Relaxed surfaces of Pd3Se4 (Fd-3m)

Miller indices refer to the conventional cell with roughly a = 10.6 Å. A slab's termination, or an adsorbate's site, needn't be the most stable one. Unless it was free, the lattice is the bulk crystal's, which may come from another functional.

A (111) slab with O added as an adsorbate (1 O, 24 Pd and 32 Se atoms), relaxed in r2SCAN with the first 29 atoms held:
57
Lattice="7.4576 0 0 0 12.9169 0 0 0 26.4582" pbc="T T F"
Pd 5.593 3.852 6.276
Se 5.593 1.622 7.326
Se 1.864 8.148 7.355
Se 1.864 1.277 7.572
Se 0.078 4.531 7.566
Se 3.651 4.531 7.566
Se 5.593 7.742 7.618
Se 3.747 10.972 7.554
Se 7.439 10.972 7.554
Pd 1.864 6.003 8.599
Pd 5.593 12.195 8.678
Pd 0.012 2.363 8.892
Pd 3.717 2.363 8.892
Pd 5.593 5.576 8.912
Pd 0.004 8.84 8.911
Pd 3.724 8.84 8.911
Pd 1.864 12.023 8.863
Se 0.008 0.189 10.198
Se 3.721 0.189 10.198
Se 5.593 3.411 10.214
Se 1.864 9.902 10.192
Se 3.782 6.687 10.315
Se 7.405 6.687 10.315
Se 1.864 3.057 10.455
Se 5.593 9.514 10.497
Pd 1.864 5.379 11.29
Pd 5.593 11.821 11.366
Pd 1.864 1.073 11.969
Pd 5.593 7.538 11.989
Pd 5.593 3.281 12.63
Pd 1.864 9.723 12.59
Se 5.593 5.575 13.492
Se 1.864 12.045 13.526
Se 0.021 1.888 13.557
Se 3.708 1.888 13.557
Se 1.864 5.236 13.739
Se 5.593 11.61 13.776
Se 0.028 8.42 13.876
Se 3.701 8.42 13.876
Pd 1.864 3.001 14.837
Pd 0.003 6.2 15.142
Pd 3.726 6.2 15.142
Pd 3.754 12.731 15.117
Pd 7.432 12.731 15.117
Pd 5.593 2.532 15.207
Pd 5.593 9.505 15.159
Pd 1.864 9.48 15.273
Se 3.889 3.959 16.297
Se 7.297 3.959 16.297
Se 5.593 7.318 16.442
Se 1.864 1.088 16.493
Se 0.015 10.588 16.465
Se 3.714 10.588 16.465
Se 5.593 0.508 16.65
Se 1.864 6.741 16.81
Pd 1.864 3.483 17.557
O 1.864 5.538 18.043

A (111) slab with O added as an adsorbate (1 O, 24 Pd and 32 Se atoms), relaxed in r2SCAN with the first 29 atoms held:
57
Lattice="7.4576 0 0 0 12.9169 0 0 0 26.4582" pbc="T T F"
Pd 5.593 3.852 6.276
Se 5.593 1.622 7.326
Se 1.864 8.148 7.355
Se 1.864 1.277 7.572
Se 0.078 4.531 7.566
Se 3.651 4.531 7.566
Se 5.593 7.742 7.618
Se 3.747 10.972 7.554
Se 7.439 10.972 7.554
Pd 1.864 6.003 8.599
Pd 5.593 12.195 8.678
Pd 0.012 2.363 8.892
Pd 3.717 2.363 8.892
Pd 5.593 5.576 8.912
Pd 0.004 8.84 8.911
Pd 3.724 8.84 8.911
Pd 1.864 12.023 8.863
Se 0.008 0.189 10.198
Se 3.721 0.189 10.198
Se 5.593 3.411 10.214
Se 1.864 9.902 10.192
Se 3.782 6.687 10.315
Se 7.405 6.687 10.315
Se 1.864 3.057 10.455
Se 5.593 9.514 10.497
Pd 1.864 5.379 11.29
Pd 5.593 11.821 11.366
Pd 1.864 1.073 11.969
Pd 5.593 7.538 11.989
Pd 1.84 9.659 12.577
Pd 5.604 3.208 12.691
Se 1.75 11.973 13.369
Se 5.578 5.553 13.49
Se 0.074 1.919 13.607
Se 3.651 1.963 13.583
Se 1.844 5.219 13.738
Se 3.72 8.449 13.82
Se 7.454 8.429 13.833
Se 5.589 11.703 13.817
Pd 3.687 12.773 14.922
Pd 1.849 3.044 15.009
Pd 3.738 6.242 15.06
Pd 7.407 6.226 15.068
Pd 5.589 9.556 15.124
Pd 7.438 12.772 15.15
Pd 1.87 9.438 15.295
Pd 5.523 2.327 15.4
Se 1.946 0.882 16.311
Se 7.308 4.025 16.33
Se 3.78 4.034 16.376
Se 5.573 7.354 16.394
Se 0.01 10.609 16.449
Se 3.728 10.713 16.393
Se 1.85 6.932 16.622
Se 6.023 0.686 17.128
Pd 1.799 4.696 17.639
O 7.03 1.409 18.219

A (111) slab (24 Pd and 32 Se atoms), relaxed in r2SCAN with the first 29 atoms held:
56
Lattice="7.4576 0 0 0 12.9169 0 0 0 26.4582" pbc="T T F"
Pd 5.593 3.852 6.276
Se 5.593 1.622 7.326
Se 1.864 8.148 7.355
Se 1.864 1.277 7.572
Se 0.078 4.531 7.566
Se 3.651 4.531 7.566
Se 5.593 7.742 7.618
Se 3.747 10.972 7.554
Se 7.439 10.972 7.554
Pd 1.864 6.003 8.599
Pd 5.593 12.195 8.678
Pd 0.012 2.363 8.892
Pd 3.717 2.363 8.892
Pd 5.593 5.576 8.912
Pd 0.004 8.84 8.911
Pd 3.724 8.84 8.911
Pd 1.864 12.023 8.863
Se 0.008 0.189 10.198
Se 3.721 0.189 10.198
Se 5.593 3.411 10.214
Se 1.864 9.902 10.192
Se 3.782 6.687 10.315
Se 7.405 6.687 10.315
Se 1.864 3.057 10.455
Se 5.593 9.514 10.497
Pd 1.864 5.379 11.29
Pd 5.593 11.821 11.366
Pd 1.864 1.073 11.969
Pd 5.593 7.538 11.989
Pd 5.593 3.266 12.642
Pd 1.864 9.762 12.613
Se 5.593 5.558 13.535
Se 1.864 12.053 13.531
Se 0.011 1.928 13.609
Se 3.718 1.928 13.609
Se 1.864 5.255 13.721
Se 3.733 8.435 13.761
Se 7.454 8.435 13.761
Se 5.593 11.632 13.76
Pd 1.864 3.05 14.881
Pd 0.008 6.259 15.085
Pd 3.721 6.259 15.085
Pd 5.593 9.516 15.091
Pd 3.759 12.724 15.082
Pd 7.427 12.724 15.082
Pd 5.593 2.673 15.332
Pd 1.864 9.296 15.302
Se 1.864 0.961 16.387
Se 3.737 4.038 16.398
Se 7.45 4.038 16.398
Se 5.593 7.347 16.393
Se 0.015 10.58 16.398
Se 3.714 10.58 16.398
Se 5.593 0.525 16.615
Se 1.864 7.071 16.566
Pd 1.864 3.107 17.679
